Relaxed crystal structures

CuBe2GaTe4 (I-42m), relaxed in r2SCAN:
{"group": "I-42m", "cell": {"a": 5.845, "c": 11.68}, "sites": [["Cu", "2a", 0, 0, 0], ["Be", "4d", 0, 0.5, 0.25], ["Ga", "2b", 0, 0, 0.5], ["Te", "8i", 0.2444, 0.2444, 0.1331]]}

Cu3NbTe4 (I-42m), relaxed in r2SCAN:
{"group": "I-42m", "cell": {"a": 6.021, "c": 11.902}, "sites": [["Nb", "2a", 0, 0, 0], ["Cu", "2b", 0, 0, 0.5], ["Cu", "4d", 0, 0.5, 0.25], ["Te", "8i", 0.2544, 0.2544, 0.1283]]}
